Relaxed structures: P63/mmc Ru(0001) on P63/mmc Mg(0001)

4 cells of Ru(0001) on 3 of Mg(0001), with [2-1-10] along [1-100]; the film is strained by +0.8% and +0.8% in the plane and −0.2% along its normal. The learned potential PET-MAD placed the film on the substrate, for up to three pairs of terminations. DFT then relaxed up to 6 Å on each side of the interface, with the rest of the substrate held and the rest of the film rigid, and the same atoms of each slab alone.

The interface (Mg15Ru24), relaxed in r2SCAN+rVV10:
39
Lattice="0 5.4417 0 -4.7126 -2.7208 0 0 0 38.4" pbc="T T F"
Mg -3.142 -1.814 7.617
Mg -1.571 0.907 7.617
Mg 0 3.628 7.617
Mg -4.711 -0.908 10.233
Mg -3.14 1.813 10.233
Mg -1.57 4.534 10.233
Mg -3.142 -1.814 12.831
Mg -1.571 0.907 12.831
Mg 0 3.628 12.831
Mg -1.573 -0.907 15.366
Mg -3.146 1.813 15.406
Mg -0.003 1.815 15.406
Mg -1.566 0.807 17.985
Mg -3.057 3.663 17.987
Mg -0.08 3.681 17.984
Ru -4.042 -2.294 20.336
Ru -1.601 -0.908 20.29
Ru -3.903 0.396 20.344
Ru -1.607 1.883 20.345
Ru -2.371 0.468 22.382
Ru -0.034 1.815 22.379
Ru -2.413 3.191 22.384
Ru -0.036 4.511 22.381
Ru -3.97 -2.274 24.494
Ru -1.608 -0.907 24.488
Ru -3.96 0.451 24.494
Ru -1.609 1.818 24.493
Ru -2.387 0.463 26.622
Ru -0.031 1.824 26.622
Ru -2.387 3.184 26.622
Ru -0.031 4.545 26.622
Ru -3.956 -2.259 28.766
Ru -1.6 -0.899 28.766
Ru -3.956 0.462 28.766
Ru -1.6 1.822 28.766
Ru -2.387 0.461 30.811
Ru -0.03 1.821 30.811
Ru -2.387 3.181 30.811
Ru -0.03 4.542 30.811

The strained slab of P63/mmc Ru(0001) alone (Ru24), relaxed in r2SCAN+rVV10:
24
Lattice="0 5.4417 0 -4.7126 -2.7208 0 0 0 24" pbc="T T F"
Ru -3.968 -2.278 6.789
Ru -1.611 -0.918 6.789
Ru -3.968 0.443 6.789
Ru -1.611 1.803 6.789
Ru -2.394 0.448 8.812
Ru -0.038 1.808 8.812
Ru -2.394 3.169 8.812
Ru -0.037 4.529 8.812
Ru -3.969 -2.281 10.934
Ru -1.613 -0.921 10.934
Ru -3.969 0.44 10.934
Ru -1.613 1.8 10.934
Ru -2.395 0.446 13.053
Ru -0.039 1.806 13.053
Ru -2.395 3.167 13.053
Ru -0.039 4.527 13.053
Ru -3.964 -2.277 15.197
Ru -1.608 -0.916 15.197
Ru -3.964 0.444 15.197
Ru -1.608 1.804 15.197
Ru -2.395 0.443 17.241
Ru -0.038 1.803 17.241
Ru -2.395 3.164 17.241
Ru -0.038 4.524 17.241
